Relaxed structures from a DFT study of a regular O atom near the interface of amorphous Al2O3 on amorphous InGaZnO4

They can include metastable forms and reference structures, such as a clean host or a free molecule. Learned potentials proposed many of the starting structures, and made any amorphous part.

A reaction's end (Al52Ga20HIn20O158Zn20, charge +1), relaxed in r2SCAN:
271
Lattice="11 0 0 0 11 0 0 0 25.6374" pbc="T T T"
O 7.572 9.477 0.218
O 0.267 9.906 0.237
Ga 8.289 3.75 0.319
In 2.566 3.943 0.503
O 5.688 7.183 0.643
Zn 6.938 0.246 0.687
Zn 3.536 0.536 0.676
Ga 5.685 5.299 1.073
O 8.957 5.331 1.091
In 3.565 7.511 1.089
O 1.38 7.713 1.133
In 9.404 9.081 1.058
O 5.844 3.224 1.171
In 10.942 6.134 1.167
O 3.831 5.382 1.317
O 3.073 2.192 1.648
O 9.077 2.663 1.613
Zn 10.985 2.883 1.646
O 3.329 9.816 1.607
O 0.395 0.957 1.742
Zn 1.452 9.637 1.845
O 0.924 4.469 2.182
O 5.819 0.285 2.355
O 9.641 7.538 2.536
O 8.786 10.593 2.469
Ga 5.79 2.116 2.572
O 6.387 5.56 2.858
Zn 8.438 5.811 2.951
Ga 10.359 0.297 3.097
O 4.286 7.703 3.095
Ga 2.841 2.022 3.449
Zn 8.853 2.878 3.516
O 0.395 9.725 3.506
In 4.257 9.884 3.503
O 1.048 6.715 3.716
O 7.152 2.097 3.825
O 4.593 2.688 3.891
Zn 4.984 4.697 3.968
Ga 1.33 4.874 3.979
Ga 10.727 7.977 3.977
In 7.37 10.922 4.134
O 2.901 0.368 4.202
O 9.359 4.558 4.254
Zn 2.867 7.122 4.284
In 6.024 7.326 4.289
O 1.622 3.011 4.357
O 10.097 1.464 4.495
O 6.015 9.393 4.472
O 3.204 5.191 4.57
O 7.922 6.899 4.992
O 2.945 8.834 5.145
Zn 1.579 10.181 5.06
Ga 5.746 2.438 5.492
O 6.184 4.252 5.523
O 8.753 10.068 5.489
Zn 0.14 2.943 5.662
O 10.643 8.132 5.779
O 0.856 4.917 5.921
O 6.625 0.916 5.959
In 8.289 4.998 5.961
O 5.056 6.835 6.128
In 2.81 4.075 6.395
In 9.758 0.547 6.5
O 4.174 2.365 6.584
In 8.644 8.238 6.573
Zn 0.285 6.551 6.749
O 0.805 10.75 6.751
In 3.875 8.3 6.944
O 9.745 2.64 7.035
Zn 2.788 0.945 7.056
O 1.527 2.529 7.17
O 4.173 10.406 7.302
Zn 5.666 5.4 7.353
O 9.389 6.328 7.391
O 1.724 7.7 7.645
In 6.38 10.839 7.68
O 7.439 4.437 7.793
O 7.046 8.828 7.81
Ga 0.803 9.315 7.942
O 4.019 4.534 8.055
O 8.459 0.426 8.186
In 8.107 2.571 8.513
Ga 4.431 2.728 8.548
O 6.092 1.89 8.652
O 10.14 9.099 8.746
In 0.266 3.091 8.764
Zn 8.511 5.569 9.026
O 3.35 1.193 9.085
O 4.199 8.331 9.051
Ga 3.884 10.235 9.204
O 5.977 6.128 9.256
O 1.976 9.806 9.354
O 10.947 1.2 9.598
O 9.467 3.87 9.628
Zn 2.261 7.623 9.603
In 6.315 8.165 9.662
O 5.689 10.401 9.844
Zn 1.67 0.591 10.05
O 1.688 3.94 10.015
In 9.391 10.962 10.065
Ga 4.718 5.298 10.289
O 8.332 7.091 10.28
Ga 9.995 7.951 10.252
O 4.559 3.436 10.388
O 0.513 6.987 10.47
Zn 6.13 1.303 10.553
O 8.079 1.568 10.589
O 3.22 6.389 10.749
Ga 2.894 3.058 11.175
O 9.71 9.407 11.423
In 9.265 2.922 11.633
In 1.216 5.355 11.628
O 2.273 1.413 11.663
O 3.38 9.32 11.805
O 5.453 5.915 12.009
Zn 7.55 6.289 11.988
Ga 4.223 7.484 11.967
O 5.898 8.465 11.958
O 5.252 1.206 12.233
O 0.027 3.654 12.297
Zn 5 10.316 12.285
O 8.175 4.547 12.407
O 10.183 1.022 12.627
O 2.814 4.224 12.582
Ga 1.006 1.266 12.943
O 8.311 7.799 13.313
Ga 9.755 9.037 13.251
Ga 2.286 9.094 13.301
Zn 4.388 4.862 13.394
O 3.231 7.336 13.493
O 0.496 8.342 13.527
Ga 5.974 2.001 13.678
O 0.526 5.653 13.657
O 7.823 2.146 13.793
Ga 6.651 8.424 13.76
O 1.574 10.762 13.86
O 5.905 3.809 13.994
Al 7.771 4.037 14.043
Al 0.099 4.008 14.086
O 6.197 10.174 14.057
O 0.854 2.391 14.369
In 9.575 1.279 14.649
Al 0.617 7.003 14.701
O 9.457 3.732 14.845
O 9.464 10.05 14.832
O 7.488 5.563 15.023
O 3.165 9.238 15.082
O 5.727 7.588 15.219
O 4.133 5.677 15.321
Al 3.648 7.495 15.31
O 5.277 1.456 15.361
Al 1.985 10.442 15.589
Al 5.978 10.883 15.634
O 1.984 6.77 15.746
O 10.219 7.225 15.741
H 8.275 10.571 15.704
O 3.06 3.384 15.801
Al 5.838 5.672 15.798
O 0.679 4.245 16.029
Al 1.425 2.498 16.092
Al 2.466 5.044 16.067
Al 8.613 6.5 16.081
O 7.691 0.223 16.201
O 2.272 0.977 16.311
Al 9.91 8.939 16.307
Al 4.583 2.764 16.41
O 8.177 8.272 16.374
O 0.582 9.625 16.355
O 10.539 1.854 16.521
Al 9.821 3.561 16.68
O 5.743 4.092 16.759
O 5.491 9.711 16.808
Al 6.502 8.198 16.93
O 8.047 2.749 17.213
O 8.915 5.101 17.18
O 6.678 6.375 17.338
O 3.957 7.627 17.304
Al 7.275 4.281 17.615
O 2.787 10.172 17.748
Al 7.869 1.12 17.791
O 2.519 5.178 17.845
O 4.302 1.942 17.932
Al 4.198 9.255 17.899
O 1.544 2.564 18.052
Al 1.08 9.58 18.063
Al 2.659 1.044 18.152
Al 2.731 6.839 18.342
O 10.15 9.069 18.386
O 10.307 3.486 18.496
O 6.461 0.502 18.631
Al 10.878 1.759 18.619
O 1.375 7.935 18.561
O 9.312 0.753 18.708
Al 1.162 4.279 18.655
O 6.721 8.475 18.709
O 0.858 0.179 18.814
O 0.115 5.719 18.854
Al 7.197 6.762 19.14
Al 9.449 5.027 19.205
Al 10.704 7.403 19.235
O 7.468 4.723 19.318
O 8.944 6.827 19.289
Al 5.114 1.501 19.482
Al 9.476 10.244 19.611
O 4.551 9.313 19.666
Al 6.371 9.934 19.811
O 3.339 0.885 19.896
O 3.446 6.714 19.957
O 5.943 6.364 20.339
O 0.43 1.895 20.426
O 1.861 4.223 20.352
O 5.998 2.784 20.451
O 7.999 10.135 20.491
Al 0.967 0.178 20.7
Al 6.146 4.604 20.795
Al 4.841 7.733 20.77
O 2.067 9.743 20.832
O 5.572 0.333 20.876
O 9.762 4.708 20.931
O 0.105 7.466 20.965
O 10.453 10.308 21.035
Al 3.752 10.459 20.957
Al 2.937 5.451 21.074
Al 1.269 2.973 21.481
O 6.208 8.752 21.462
O 4.368 4.546 21.633
Al 6.6 1.644 21.829
Al 0.042 5.779 21.808
Al 1.659 8.161 21.766
O 3.602 8.232 22.016
Al 7.591 9.601 22.137
O 1.806 6.267 22.156
O 8.266 2.33 22.253
O 7.186 4.844 22.298
Al 8.874 4.189 22.394
O 0.984 0.455 22.509
O 2.67 2.444 22.503
O 0.402 3.955 22.634
O 3.858 10.926 22.758
Al 4.128 3.349 22.922
Al 10.599 10.223 22.853
O 6.978 0.087 23
O 9.062 9.068 22.982
O 5.6 2.382 23.126
O 9.773 5.939 23.079
Al 2.45 0.838 23.302
O 0.761 8.845 23.264
O 5.02 6.43 23.572
Al 4.138 7.898 23.645
Al 6.574 5.752 23.706
Al 5.341 10.824 23.748
Al 9.271 7.455 23.769
Al 8.708 1.723 23.88
O 9.997 0.522 24.174
O 9.304 3.541 24.211
O 7.571 7.162 24.191
O 5.354 9.116 24.248
Al 0.093 3.924 24.338
O 4.049 3.466 24.687
O 2.821 8.041 24.772
O 2.132 0.519 24.962
Al 5.707 2.638 25.024
Al 1.037 8.388 25.012
O 6.685 4.603 25.093
O 5.188 0.804 25.234
O 7.497 1.944 25.181
O 0.989 5.143 25.212
O 10.262 7.657 25.228
Al 6.554 8.221 25.203
O 0.575 2.566 25.348
Al 0.43 0.735 25.507

A reaction's end (Al52Ga20HIn20O158Zn20, charge +1), relaxed in r2SCAN:
271
Lattice="11 0 0 0 11 0 0 0 25.6374" pbc="T T T"
O 7.586 9.488 0.218
O 0.284 9.916 0.241
Ga 8.31 3.758 0.316
In 2.585 3.95 0.5
Zn 6.961 0.259 0.689
Zn 3.558 0.539 0.674
O 5.714 7.194 0.665
Ga 5.701 5.305 1.079
O 8.979 5.334 1.099
In 3.584 7.516 1.084
O 1.397 7.72 1.141
In 9.417 9.089 1.056
O 5.854 3.23 1.174
In 10.958 6.144 1.176
O 3.847 5.387 1.327
O 3.089 2.198 1.645
O 9.09 2.667 1.614
Zn 10.995 2.892 1.641
O 3.341 9.819 1.603
O 0.412 0.967 1.743
Zn 1.463 9.644 1.848
O 0.935 4.471 2.188
O 5.824 0.288 2.354
O 9.633 7.549 2.546
O 8.785 10.608 2.46
Ga 5.788 2.121 2.572
O 6.392 5.56 2.873
Zn 8.445 5.817 2.951
Ga 10.359 0.311 3.084
O 4.287 7.701 3.099
Ga 2.835 2.025 3.44
Zn 8.844 2.886 3.51
O 0.386 9.731 3.5
In 4.264 9.883 3.496
O 1.026 6.713 3.723
O 7.148 2.1 3.827
O 4.586 2.691 3.89
Zn 4.967 4.703 3.965
Ga 1.323 4.869 3.983
Ga 10.716 7.988 3.988
In 7.364 10.924 4.124
O 2.906 0.368 4.182
O 9.342 4.559 4.266
Zn 2.849 7.123 4.261
In 6.025 7.325 4.294
O 1.624 3.003 4.371
O 10.091 1.469 4.489
O 6.013 9.392 4.476
O 3.19 5.194 4.581
O 7.917 6.905 5.018
Zn 1.583 10.198 5.032
O 2.93 8.832 5.132
Ga 5.713 2.432 5.493
O 6.151 4.245 5.535
O 8.741 10.056 5.481
Zn 0.115 2.945 5.667
O 10.64 8.134 5.796
O 6.595 0.911 5.948
O 0.832 4.9 5.912
In 8.258 4.995 5.964
O 5.054 6.824 6.131
In 2.78 4.053 6.396
In 9.739 0.544 6.477
O 4.138 2.337 6.589
In 8.64 8.241 6.601
Zn 0.259 6.523 6.74
O 0.798 10.751 6.727
In 3.847 8.274 6.926
O 9.72 2.617 7.045
Zn 2.724 0.93 7.064
O 1.487 2.523 7.183
Zn 5.631 5.365 7.349
O 4.15 10.389 7.292
O 9.374 6.308 7.403
O 1.713 7.662 7.619
In 6.328 10.832 7.663
O 7.416 4.409 7.793
O 7.019 8.836 7.822
Ga 0.772 9.273 7.864
O 3.984 4.5 8.07
O 8.412 0.409 8.152
In 8.076 2.545 8.519
Ga 4.378 2.687 8.554
O 10.085 9.049 8.637
O 6.051 1.857 8.657
In 0.225 3.04 8.796
Zn 8.51 5.504 9.03
O 4.165 8.31 9.032
O 3.288 1.153 9.089
O 5.914 6.085 9.248
Ga 3.823 10.209 9.176
O 1.915 9.764 9.311
O 10.902 1.144 9.625
Zn 2.218 7.607 9.593
In 6.266 8.111 9.629
O 9.424 3.811 9.658
O 5.604 10.378 9.9
O 1.659 3.902 10.015
In 9.327 10.904 9.995
Zn 1.617 0.512 10.1
Ga 9.952 7.892 10.135
O 8.278 7.063 10.231
Ga 4.649 5.252 10.276
O 4.515 3.378 10.399
O 0.458 6.931 10.411
Zn 6.092 1.341 10.568
O 8.049 1.504 10.595
O 3.169 6.367 10.737
Ga 2.837 3.013 11.197
O 9.728 9.349 11.326
In 1.165 5.322 11.614
O 2.182 1.383 11.69
In 9.21 2.827 11.717
O 3.308 9.271 11.745
O 5.417 5.899 11.98
Zn 7.511 6.234 11.951
Ga 4.182 7.444 11.963
O 5.839 8.477 12.012
Zn 4.963 10.282 12.015
O 5.24 1.131 12.261
O 10.977 3.634 12.291
O 8.137 4.512 12.4
O 2.797 4.229 12.557
O 10.11 1.032 12.829
Ga 0.942 1.258 13.028
Ga 9.792 8.839 13.102
O 8.294 7.699 13.231
Ga 2.297 9.099 13.305
Zn 4.355 4.846 13.409
O 3.228 7.331 13.502
O 0.524 8.292 13.483
Ga 5.943 1.968 13.695
O 0.506 5.636 13.654
O 7.784 2.17 13.756
Ga 6.653 8.398 13.756
O 1.563 10.742 13.878
O 5.861 3.789 14.001
Al 7.741 4.032 14.047
Al 0.086 3.986 14.081
O 6.699 10.156 14.194
O 0.977 2.474 14.366
H 8.421 9.934 14.65
Al 0.639 6.982 14.703
O 9.414 9.872 14.679
In 9.38 1.256 14.837
O 9.449 3.722 14.863
O 7.485 5.555 15.029
O 3.164 9.235 15.076
O 5.728 7.585 15.215
O 4.139 5.684 15.328
Al 3.664 7.502 15.313
O 5.377 1.401 15.395
Al 2.006 10.457 15.605
O 10.237 7.245 15.726
Al 6.309 10.925 15.724
O 3.107 3.394 15.83
Al 5.838 5.667 15.813
O 2 6.777 15.755
Al 1.45 2.524 16.098
O 0.696 4.274 16.062
Al 2.492 5.048 16.087
Al 8.643 6.494 16.051
O 7.954 0.344 16.269
O 2.291 1 16.309
O 0.525 9.693 16.332
Al 4.635 2.739 16.399
O 8.179 8.241 16.367
Al 9.876 8.94 16.35
O 10.589 1.892 16.541
Al 9.862 3.601 16.704
O 5.777 4.083 16.758
O 5.573 9.746 16.79
Al 6.507 8.192 16.931
O 8.954 5.153 17.192
O 8.113 2.827 17.269
O 3.987 7.671 17.294
O 6.667 6.367 17.355
Al 7.299 4.338 17.625
O 2.79 10.179 17.7
Al 7.943 1.183 17.823
O 4.338 1.938 17.927
O 2.55 5.218 17.859
Al 4.24 9.314 17.856
Al 1.073 9.617 18.037
Al 2.686 1.069 18.146
O 1.586 2.592 18.068
Al 2.748 6.888 18.332
O 10.146 9.105 18.38
O 10.361 3.531 18.518
O 1.378 7.977 18.54
O 6.516 0.532 18.638
Al 10.924 1.799 18.642
Al 1.192 4.313 18.659
O 6.746 8.483 18.71
O 0.891 0.2 18.82
O 9.359 0.835 18.795
O 0.149 5.759 18.873
Al 9.484 5.061 19.217
Al 7.222 6.78 19.156
Al 10.724 7.437 19.249
O 7.495 4.765 19.335
O 8.97 6.859 19.314
Al 5.152 1.521 19.474
O 4.577 9.353 19.64
Al 9.504 10.291 19.622
Al 6.405 9.96 19.795
O 3.368 0.903 19.888
O 3.459 6.757 19.95
O 0.48 1.913 20.443
O 1.891 4.254 20.359
O 5.957 6.39 20.351
O 6.021 2.811 20.453
O 8.027 10.148 20.494
Al 1.002 0.194 20.708
Al 6.168 4.63 20.8
Al 4.859 7.769 20.75
O 2.106 9.764 20.844
O 5.601 0.359 20.874
O 9.791 4.73 20.942
Al 3.788 10.489 20.949
O 0.137 7.493 20.974
O 10.489 10.317 21.04
Al 2.966 5.486 21.07
Al 1.309 3.003 21.486
O 6.222 8.782 21.457
O 4.392 4.576 21.639
Al 6.621 1.668 21.828
Al 0.073 5.8 21.814
Al 1.69 8.182 21.772
O 3.633 8.239 22.018
Al 7.611 9.618 22.135
O 1.835 6.29 22.164
O 8.288 2.349 22.254
O 7.209 4.864 22.306
Al 8.897 4.206 22.396
O 1.009 0.463 22.521
O 2.701 2.458 22.506
O 0.439 3.978 22.642
O 3.888 10.942 22.758
Al 4.153 3.373 22.924
Al 10.625 10.234 22.855
O 7.003 0.104 23.004
O 9.081 9.082 22.985
O 5.626 2.406 23.128
O 9.802 5.956 23.087
Al 2.478 0.851 23.304
O 0.783 8.857 23.272
O 5.04 6.435 23.614
Al 4.159 7.905 23.647
Al 6.597 5.762 23.717
Al 5.367 10.831 23.749
Al 9.291 7.471 23.772
Al 8.725 1.731 23.877
O 10.017 0.534 24.177
O 9.327 3.553 24.213
O 7.593 7.173 24.199
Al 0.115 3.94 24.34
O 5.372 9.125 24.254
O 4.071 3.481 24.69
O 2.84 8.05 24.775
O 2.155 0.531 24.964
Al 5.726 2.649 25.024
Al 1.055 8.397 25.016
O 6.709 4.612 25.104
O 5.21 0.815 25.234
O 7.518 1.957 25.183
O 1.008 5.155 25.223
O 10.279 7.668 25.236
Al 6.569 8.227 25.209
O 0.596 2.578 25.349
Al 0.451 0.745 25.503

A reaction's end (Al52Ga20HIn20O158Zn20, charge +1), relaxed in HSE06:
271
Lattice="11 0 0 0 11 0 0 0 25.6374" pbc="T T T"
O 7.569 9.46 0.213
O 0.244 9.895 0.222
Ga 8.288 3.748 0.305
In 2.575 3.946 0.494
O 5.672 7.189 0.615
Zn 6.903 0.221 0.657
Zn 3.521 0.542 0.659
In 9.394 9.064 1.048
Ga 5.675 5.309 1.057
O 8.968 5.324 1.069
In 10.944 6.121 1.14
In 3.559 7.517 1.066
O 1.375 7.703 1.107
O 5.834 3.22 1.163
O 3.824 5.394 1.281
O 3.046 2.2 1.638
O 9.07 2.679 1.611
Zn 10.983 2.874 1.617
O 3.321 9.816 1.59
O 0.373 0.941 1.72
Zn 1.443 9.637 1.817
O 0.913 4.468 2.178
O 5.809 0.286 2.328
O 9.655 7.525 2.512
O 8.794 10.555 2.484
Ga 5.803 2.107 2.559
O 6.37 5.574 2.84
Zn 8.432 5.797 2.925
Ga 10.359 0.281 3.088
O 4.279 7.709 3.069
Ga 2.847 2.018 3.44
Zn 8.852 2.857 3.52
O 0.406 9.717 3.491
In 4.253 9.884 3.472
O 1.066 6.71 3.706
O 7.152 2.063 3.817
O 4.602 2.671 3.875
Ga 10.745 7.966 3.943
Zn 4.997 4.677 3.966
Ga 1.35 4.871 3.966
In 7.37 10.911 4.128
O 2.901 0.355 4.168
O 9.309 4.552 4.254
Zn 2.879 7.116 4.272
In 6.002 7.335 4.272
O 1.638 3.011 4.355
O 6.012 9.393 4.414
O 10.11 1.45 4.487
O 3.216 5.182 4.564
O 7.884 6.905 4.98
O 2.958 8.827 5.14
Zn 1.587 10.169 5.051
Ga 5.74 2.422 5.487
O 6.185 4.231 5.516
O 8.733 10.08 5.505
Zn 0.153 2.948 5.669
O 10.614 8.118 5.735
O 0.87 4.921 5.903
In 8.255 5.019 5.944
O 6.612 0.901 5.952
O 5.06 6.853 6.121
In 2.813 4.064 6.38
In 9.766 0.539 6.493
In 8.627 8.229 6.526
O 4.18 2.361 6.579
Zn 0.28 6.563 6.722
O 0.8 10.735 6.745
In 3.874 8.31 6.934
O 9.771 2.608 7.047
Zn 2.808 0.958 7.071
O 1.537 2.539 7.178
O 4.19 10.407 7.286
Zn 5.655 5.409 7.362
O 9.377 6.342 7.36
O 1.714 7.72 7.647
In 6.413 10.84 7.677
O 7.453 4.443 7.779
O 7.08 8.835 7.812
O 4.017 4.522 8.018
Ga 0.821 9.339 7.972
O 8.476 0.438 8.185
In 8.123 2.577 8.505
Ga 4.451 2.74 8.549
O 6.115 1.906 8.662
In 0.278 3.063 8.777
O 10.178 9.13 8.801
Zn 8.544 5.573 9.005
O 4.216 8.339 9.024
O 3.377 1.198 9.086
Ga 3.913 10.242 9.172
O 5.976 6.134 9.27
O 2.018 9.818 9.358
O 10.985 1.188 9.627
O 9.477 3.855 9.617
Zn 2.273 7.621 9.599
In 6.316 8.165 9.642
O 5.714 10.394 9.809
O 1.665 3.952 10.026
In 9.42 10.96 10.049
Zn 1.714 0.587 10.088
Ga 4.741 5.319 10.337
O 8.356 7.085 10.283
Ga 10.006 7.967 10.285
O 4.543 3.466 10.378
O 0.523 7 10.501
Zn 6.178 1.27 10.553
O 8.124 1.558 10.594
O 3.248 6.422 10.758
Ga 2.886 3.088 11.172
O 9.707 9.425 11.448
In 9.278 2.93 11.636
In 1.208 5.367 11.645
O 2.279 1.447 11.691
O 3.373 9.33 11.856
O 5.465 5.932 12.035
Zn 7.574 6.286 11.996
Ga 4.224 7.506 11.99
O 5.892 8.478 11.963
O 5.301 1.204 12.237
O 0.009 3.697 12.306
Zn 4.983 10.328 12.337
O 8.166 4.527 12.416
O 2.823 4.264 12.562
O 10.208 1.064 12.679
Ga 1.032 1.274 12.988
O 8.302 7.809 13.318
Ga 9.751 9.037 13.272
Ga 2.281 9.089 13.342
Zn 4.387 4.878 13.413
O 3.242 7.339 13.519
O 0.491 8.345 13.56
Ga 5.977 2.008 13.697
O 0.545 5.66 13.683
O 7.819 2.149 13.837
Ga 6.643 8.426 13.766
O 1.584 10.765 13.896
O 5.904 3.814 14.01
Al 0.1 4.019 14.093
Al 7.775 4.033 14.059
O 6.182 10.168 14.082
O 0.903 2.439 14.375
In 9.566 1.285 14.665
Al 0.614 7.004 14.731
O 9.457 10.054 14.846
O 9.466 3.741 14.854
O 7.493 5.557 15.039
O 3.155 9.229 15.111
O 5.733 7.583 15.23
O 4.135 5.677 15.345
Al 3.647 7.489 15.331
O 5.272 1.456 15.373
Al 1.987 10.438 15.628
H 8.265 10.574 15.727
Al 5.973 10.885 15.653
O 3.064 3.391 15.828
Al 5.843 5.662 15.806
O 1.984 6.766 15.771
O 10.205 7.224 15.756
Al 1.427 2.509 16.105
O 0.677 4.249 16.065
Al 2.465 5.045 16.09
Al 8.597 6.502 16.111
O 7.682 0.221 16.218
O 2.268 0.984 16.325
Al 9.902 8.938 16.311
Al 4.584 2.764 16.427
O 8.172 8.276 16.392
O 0.571 9.622 16.371
O 10.539 1.857 16.508
Al 9.835 3.566 16.684
O 5.748 4.087 16.773
O 5.486 9.709 16.819
Al 6.492 8.194 16.935
O 8.053 2.747 17.223
O 8.918 5.096 17.194
O 6.691 6.371 17.337
O 3.956 7.625 17.316
Al 7.283 4.276 17.619
O 2.773 10.166 17.739
Al 7.868 1.123 17.802
O 4.299 1.936 17.942
O 2.516 5.179 17.864
Al 4.188 9.254 17.901
O 1.539 2.561 18.063
Al 1.067 9.574 18.075
Al 2.653 1.043 18.159
Al 2.726 6.84 18.349
O 10.149 9.065 18.397
O 10.31 3.483 18.501
O 6.461 0.504 18.638
Al 10.881 1.759 18.626
O 1.369 7.931 18.572
O 9.316 0.751 18.704
Al 1.153 4.278 18.655
O 6.7 8.461 18.715
O 0.855 0.176 18.819
O 0.109 5.717 18.863
Al 7.192 6.753 19.143
Al 9.445 5.027 19.205
Al 10.696 7.399 19.241
O 7.46 4.723 19.32
O 8.938 6.823 19.287
Al 5.11 1.492 19.487
Al 9.476 10.245 19.609
O 4.541 9.315 19.664
Al 6.363 9.928 19.811
O 3.338 0.872 19.895
O 3.449 6.712 19.959
O 5.941 6.359 20.344
O 0.433 1.89 20.428
O 1.856 4.223 20.353
O 5.988 2.782 20.452
O 7.996 10.128 20.478
Al 0.959 0.175 20.702
Al 6.138 4.6 20.799
Al 4.84 7.732 20.764
O 2.053 9.739 20.829
O 5.57 0.331 20.877
O 9.753 4.704 20.93
O 0.094 7.461 20.967
O 10.443 10.311 21.035
Al 3.74 10.445 20.954
Al 2.933 5.45 21.071
O 6.204 8.758 21.449
Al 1.267 2.974 21.476
O 4.359 4.54 21.636
Al 6.595 1.647 21.822
Al 0.037 5.772 21.8
Al 1.648 8.157 21.761
O 3.598 8.242 22.003
O 1.8 6.27 22.145
Al 7.586 9.605 22.125
O 8.255 2.334 22.245
O 7.176 4.84 22.3
Al 8.866 4.194 22.392
O 0.973 0.448 22.505
O 2.659 2.439 22.502
O 0.401 3.958 22.625
O 3.846 10.927 22.747
Al 10.589 10.218 22.848
Al 4.122 3.337 22.916
O 6.981 0.09 22.988
O 9.052 9.064 22.97
O 5.589 2.367 23.12
O 9.766 5.935 23.068
Al 2.437 0.831 23.295
O 0.749 8.84 23.255
O 5.025 6.452 23.554
Al 4.136 7.914 23.631
Al 6.566 5.755 23.702
Al 5.337 10.838 23.721
Al 9.268 7.452 23.754
Al 8.695 1.722 23.866
O 9.979 0.516 24.155
O 9.297 3.538 24.198
O 7.569 7.161 24.176
O 5.355 9.131 24.227
Al 0.087 3.906 24.324
O 4.048 3.461 24.677
O 2.818 8.048 24.757
O 2.115 0.509 24.949
Al 5.703 2.635 25.018
Al 1.027 8.385 24.999
O 6.677 4.611 25.093
O 5.18 0.802 25.215
O 7.491 1.949 25.169
O 0.99 5.107 25.21
O 10.257 7.649 25.212
Al 6.546 8.219 25.177
O 0.549 2.544 25.326
Al 0.411 0.722 25.489
